Relaxed structures: Pm-3m TiRe(110) on Fm-3m MgO(100)

2 cells of TiRe(110) on 3 of MgO(100), with [001] along [011]; the film is strained by +1.4% and −4.5% in the plane and +2.1% along its normal. The learned potential PET-MAD placed the film on the substrate, for up to three pairs of terminations. DFT then relaxed up to 6 Å on each side of the interface, with the rest of the substrate held and the rest of the film rigid, and the same atoms of each slab alone.

The interface (27 Mg, 27 O, 12 Re and 12 Ti atoms), relaxed in r2SCAN+rVV10:
78
Lattice="2.9591 0 0 0 8.8772 0 0 0 44.8" pbc="T T F"
Mg 2.956 0 7.067
O 1.477 1.479 7.051
Mg 2.956 2.959 7.067
O 1.477 4.438 7.051
Mg 2.956 5.918 7.067
O 1.477 7.397 7.051
O 2.956 -0.001 9.174
Mg 1.477 1.479 9.155
O 2.956 2.958 9.174
Mg 1.477 4.439 9.155
O 2.956 5.918 9.174
Mg 1.477 7.397 9.155
Mg 2.957 0 11.25
Mg 2.957 2.959 11.25
Mg 2.957 5.918 11.25
O 1.478 1.479 11.267
O 1.478 4.438 11.267
O 1.478 7.397 11.267
O 0 0 13.35
Mg 1.48 1.48 13.35
O 0 2.959 13.35
Mg 1.48 4.439 13.35
O 0 5.918 13.35
Mg 1.48 7.398 13.35
Mg 0 0 15.442
O 1.48 1.48 15.442
Mg 0 2.959 15.442
O 1.48 4.439 15.442
Mg 0 5.918 15.442
O 1.48 7.398 15.442
O 0 0 17.534
Mg 1.48 1.48 17.534
O 0 2.959 17.534
Mg 1.48 4.439 17.534
O 0 5.918 17.534
Mg 1.48 7.398 17.534
O 1.48 1.469 19.626
Mg 0 2.967 19.627
O 1.48 4.458 19.631
Mg 0 5.925 19.641
O 1.48 7.396 19.644
Mg 0 8.87 19.638
Mg 1.48 1.496 21.703
O 0.001 2.973 21.675
Mg 1.48 4.436 21.732
O 0.001 5.949 21.791
Mg 1.48 7.399 21.761
O 0.001 8.847 21.766
O 1.48 1.527 23.712
Mg 0.001 2.952 23.806
O 1.48 4.402 23.788
Mg 0.001 0.153 23.881
Mg 0.001 5.794 23.932
O 1.481 7.401 24.068
Ti 1.482 7.537 26.057
Re 0.004 0.654 26.869
Ti 1.483 2.913 26.858
Re 0.004 5.386 27.087
Re 0.004 7.192 28.619
Ti 1.484 0.625 29.005
Re 0.005 2.827 29.01
Ti 1.484 4.945 29.19
Re 0.005 0.57 31.202
Ti 1.484 7.276 31.193
Ti 1.484 2.785 31.264
Re 0.005 5.052 31.275
Ti 1.485 0.594 33.45
Re 0.005 2.814 33.445
Ti 1.485 5.033 33.45
Re 0.005 7.252 33.445
Ti 1.488 2.813 35.629
Ti 1.488 7.252 35.629
Re 0.007 0.594 35.692
Re 0.007 5.033 35.692
Re 0.007 2.81 37.804
Re 0.007 7.249 37.804
Ti 1.489 0.594 37.867
Ti 1.489 5.032 37.867

The strained slab of Pm-3m TiRe(110) alone (12 Re and 12 Ti atoms), relaxed in r2SCAN+rVV10:
24
Lattice="2.9591 0 0 0 8.8772 0 0 0 25.6" pbc="T T F"
Re 0.014 0.619 7.286
Ti 1.493 2.839 7.308
Re 0.013 5.058 7.286
Ti 1.493 7.278 7.308
Ti 1.493 0.619 9.489
Re 0.013 2.839 9.469
Ti 1.493 5.058 9.489
Re 0.014 7.277 9.47
Re 0.014 0.619 11.702
Ti 1.493 2.838 11.698
Re 0.014 5.058 11.702
Ti 1.493 7.277 11.698
Ti 1.494 0.619 13.913
Re 0.014 2.838 13.909
Ti 1.494 5.058 13.913
Re 0.014 7.277 13.909
Ti 1.497 2.838 16.092
Ti 1.497 7.276 16.092
Re 0.016 0.619 16.155
Re 0.016 5.058 16.155
Ti 1.498 0.619 18.33
Re 0.016 2.835 18.268
Ti 1.498 5.057 18.33
Re 0.016 7.274 18.268
